Relaxed structures from a DFT study of atomic P adsorbed on Al/Sc-terminated Al3Sc(111)

They can include metastable forms and reference structures, such as a clean host or a free molecule. Learned potentials proposed many of the starting structures, and made any amorphous part.

A slab (Al48PSc16), relaxed in rev-vdW-DF2 with the first 32 atoms held:
65
Lattice="11.5808 0 0 -5.7904 10.0292 0 0 0 22.5" pbc="T T F"
Sc 0 0 6
Al 2.895 0 6
Sc 5.79 0 6
Al 8.686 0 6
Al -1.448 2.507 6
Al 1.448 2.507 6
Al 4.343 2.507 6
Al 7.238 2.507 6
Sc -2.895 5.015 6
Al 0 5.015 6
Sc 2.895 5.015 6
Al 5.79 5.015 6
Al -4.343 7.522 6
Al -1.448 7.522 6
Al 1.448 7.522 6
Al 4.343 7.522 6
Al 1.448 0.836 8.364
Al 4.343 0.836 8.364
Al 7.238 0.836 8.364
Al 10.133 0.836 8.364
Sc 0 3.343 8.364
Al 2.895 3.343 8.364
Sc 5.79 3.343 8.364
Al 8.686 3.343 8.364
Al -1.448 5.85 8.364
Al 1.448 5.85 8.364
Al 4.343 5.85 8.364
Al 7.238 5.85 8.364
Sc -2.895 8.358 8.364
Al 0 8.358 8.364
Sc 2.895 8.358 8.364
Al 5.79 8.358 8.364
Al -0.023 1.675 10.739
Al 5.803 1.668 10.734
Sc 8.683 1.668 10.701
Al 1.433 4.197 10.739
Al 4.344 4.198 10.736
Sc 0.002 6.69 10.701
Sc 5.784 6.69 10.707
Al -4.359 9.183 10.736
Al -1.438 9.184 10.734
Al -1.406 4.155 10.799
Al 7.191 4.157 10.799
Al -2.9 6.738 10.799
Al 2.889 6.715 10.777
Al 1.465 9.184 10.776
Al 4.314 9.185 10.777
Sc 2.891 1.674 10.892
Sc 0.018 0.016 13.085
Sc 5.757 0.019 13.089
Al 1.069 2.726 13.062
Al 4.721 2.738 13.058
Sc 2.89 4.992 13.085
Sc 8.68 5.017 13.057
Al -2.905 9.586 13.058
Al 1.475 7.55 13.248
Al 4.298 7.548 13.249
Al 2.885 9.992 13.247
Al 7.333 2.487 13.293
Al 10.042 2.502 13.3
Al -0.042 5.096 13.3
Al 5.812 5.109 13.313
Al -1.383 7.45 13.293
Al 7.167 7.455 13.313
P 2.904 1.666 14.135

A slab (Al48PSc16), relaxed in rev-vdW-DF2 with the first 32 atoms held:
65
Lattice="11.5808 0 0 -5.7904 10.0292 0 0 0 22.5" pbc="T T F"
Sc 0 0 6
Al 2.895 0 6
Sc 5.79 0 6
Al 8.686 0 6
Al -1.448 2.507 6
Al 1.448 2.507 6
Al 4.343 2.507 6
Al 7.238 2.507 6
Sc -2.895 5.015 6
Al 0 5.015 6
Sc 2.895 5.015 6
Al 5.79 5.015 6
Al -4.343 7.522 6
Al -1.448 7.522 6
Al 1.448 7.522 6
Al 4.343 7.522 6
Al 1.448 0.836 8.364
Al 4.343 0.836 8.364
Al 7.238 0.836 8.364
Al 10.133 0.836 8.364
Sc 0 3.343 8.364
Al 2.895 3.343 8.364
Sc 5.79 3.343 8.364
Al 8.686 3.343 8.364
Al -1.448 5.85 8.364
Al 1.448 5.85 8.364
Al 4.343 5.85 8.364
Al 7.238 5.85 8.364
Sc -2.895 8.358 8.364
Al 0 8.358 8.364
Sc 2.895 8.358 8.364
Al 5.79 8.358 8.364
Sc 2.892 1.675 10.732
Sc 8.68 1.675 10.733
Sc -0.004 6.689 10.709
Sc 5.786 6.687 10.732
Al -0.004 1.707 10.772
Al 5.785 1.688 10.755
Al -1.422 4.173 10.757
Al 1.414 4.171 10.766
Al 4.355 4.172 10.756
Al 7.221 4.175 10.755
Al -2.892 6.719 10.761
Al 2.885 6.719 10.766
Al -4.319 9.18 10.77
Al -1.474 9.175 10.761
Al 1.465 9.174 10.758
Al 4.31 9.179 10.772
Sc 11.578 0.002 13.062
Al 4.211 2.429 13.125
Al 7.363 2.435 13.13
Sc -2.887 5.021 13.069
Sc 2.896 5.015 13.077
Al 5.793 5.169 13.126
Sc -0.001 10.019 13.069
Al -1.393 2.537 13.249
Al -0.002 5.006 13.233
Al -1.455 7.527 13.228
Al 1.455 7.528 13.233
Al 2.897 9.967 13.249
Al 1.392 2.526 13.26
Al -4.297 7.561 13.261
Al 4.299 7.561 13.26
Al -2.906 9.971 13.261
P 5.774 3.353 14.688

A slab (Al48PSc16), relaxed in rev-vdW-DF2 with the first 32 atoms held:
65
Lattice="11.5808 0 0 -5.7904 10.0292 0 0 0 22.5" pbc="T T F"
Sc 0 0 6
Al 2.895 0 6
Sc 5.79 0 6
Al 8.686 0 6
Al -1.448 2.507 6
Al 1.448 2.507 6
Al 4.343 2.507 6
Al 7.238 2.507 6
Sc -2.895 5.015 6
Al 0 5.015 6
Sc 2.895 5.015 6
Al 5.79 5.015 6
Al -4.343 7.522 6
Al -1.448 7.522 6
Al 1.448 7.522 6
Al 4.343 7.522 6
Al 1.448 0.836 8.364
Al 4.343 0.836 8.364
Al 7.238 0.836 8.364
Al 10.133 0.836 8.364
Sc 0 3.343 8.364
Al 2.895 3.343 8.364
Sc 5.79 3.343 8.364
Al 8.686 3.343 8.364
Al -1.448 5.85 8.364
Al 1.448 5.85 8.364
Al 4.343 5.85 8.364
Al 7.238 5.85 8.364
Sc -2.895 8.358 8.364
Al 0 8.358 8.364
Sc 2.895 8.358 8.364
Al 5.79 8.358 8.364
Sc 2.889 1.688 10.697
Sc 8.682 1.664 10.721
Al -0.006 1.72 10.777
Al 5.787 1.716 10.772
Al -1.441 4.165 10.751
Al 1.423 4.17 10.755
Al 4.356 4.171 10.75
Al 7.217 4.162 10.755
Al -2.901 6.729 10.768
Sc -0.02 6.686 10.755
Al 2.891 6.724 10.777
Sc 5.801 6.688 10.754
Al -4.317 9.197 10.767
Al -1.486 9.194 10.77
Al 1.462 9.175 10.769
Al 4.318 9.174 10.772
Sc -0.009 0.018 13.061
Sc 5.796 0.018 13.057
Sc -2.9 5.031 13.099
Sc 2.892 5.008 13.059
Al 2.89 0.002 13.208
Al -1.425 2.51 13.241
Al 4.352 2.514 13.242
Al 0.032 4.924 13.15
Al 5.747 4.93 13.156
Al 1.439 2.51 13.256
Al 7.212 2.502 13.253
Al 4.319 7.544 13.265
Al -1.373 7.58 13.3
Al 1.471 7.557 13.254
Al 7.163 7.582 13.279
Al 2.888 10.014 13.27
P -2.908 6.757 14.918
